Relaxed crystal structures

K2NaInO3 (Cmme), relaxed in r2SCAN:
{"group": "Cmme", "cell": {"a": 6.646, "b": 11.266, "c": 6.851}, "sites": [["K", "4a", 0.25, 0, 0], ["K", "4g", 0, 0.25, 0.3318], ["Na", "4b", 0.25, 0, 0.5], ["In", "4g", 0, 0.25, 0.8189], ["O", "4e", 0.25, 0.25, 0], ["O", "8m", 0, 0.0925, 0.6774]]}

Cs2Li3InO4 (Ibam), relaxed in r2SCAN:
{"group": "Ibam", "cell": {"a": 5.199, "b": 10.309, "c": 11.99}, "sites": [["In", "4a", 0, 0, 0.25], ["Li", "4b", 0.5, 0, 0.25], ["Li", "8g", 0, 0.2628, 0.25], ["Cs", "8j", 0.2266, 0.3687, 0], ["O", "16k", 0.2539, 0.1256, 0.1732]]}

K2Li3InO4 (Ibam), relaxed in r2SCAN:
{"group": "Ibam", "cell": {"a": 5.052, "b": 9.935, "c": 11.158}, "sites": [["In", "4a", 0, 0, 0.25], ["Li", "4b", 0.5, 0, 0.25], ["Li", "8g", 0, 0.2617, 0.25], ["K", "8j", 0.1828, 0.3583, 0], ["O", "16k", 0.2581, 0.1277, 0.1637]]}

Li3BaInO4 (P42/m), relaxed in r2SCAN:
{"group": "P4_2/m", "cell": {"a": 8.241, "c": 6.796}, "sites": [["Ba", "2a", 0, 0, 0], ["Ba", "2f", 0.5, 0.5, 0.25], ["In", "4j", 0.1626, 0.3672, 0], ["Li", "4j", 0.6393, 0.1757, 0], ["Li", "8k", 0.3131, 0.1432, 0.2469], ["O", "4j", 0.4009, 0.2615, 0], ["O", "4j", 0.2239, 0.6063, 0], ["O", "8k", 0.0857, 0.2567, 0.255]]}

Cs2Na3InO4 (Ibam), relaxed in r2SCAN:
{"group": "Ibam", "cell": {"a": 5.677, "b": 11.169, "c": 12.411}, "sites": [["In", "4a", 0, 0, 0.25], ["Na", "4b", 0.5, 0, 0.25], ["Na", "8g", 0, 0.262, 0.25], ["Cs", "8j", 0.256, 0.3751, 0], ["O", "16k", 0.2229, 0.1152, 0.166]]}

Cs2Li3InO4 (P42/nnm), relaxed in r2SCAN:
{"group": "P4_2/nnm", "origin": 1, "cell": {"a": 5.175, "c": 12.053}, "sites": [["In", "2a", 0, 0, 0], ["Li", "2b", 0, 0, 0.5], ["Li", "4c", 0, 0.5, 0], ["Cs", "4f", 0.75, 0.75, 0.75], ["O", "8m", 0.2524, 0.2524, 0.0765]]}

Cs2InAlO4 (I-4), relaxed in r2SCAN:
{"group": "I-4", "cell": {"a": 6.037, "c": 8.322}, "sites": [["In", "2a", 0, 0, 0], ["Al", "2c", 0, 0.5, 0.25], ["Cs", "2b", 0, 0, 0.5], ["Cs", "2d", 0, 0.5, 0.75], ["O", "8g", 0.0877, 0.2715, 0.1328]]}

Cs2Li3InO4 (Ccce), relaxed in r2SCAN:
{"group": "Ccce", "origin": 1, "cell": {"a": 12.047, "b": 5.19, "c": 10.291}, "sites": [["In", "4a", 0, 0, 0], ["Li", "4b", 0, 0, 0.5], ["Li", "8g", 0, 0, 0.2635], ["Cs", "8h", 0.25, 0.25, 0.3693], ["O", "16i", 0.0771, 0.2534, 0.1256]]}
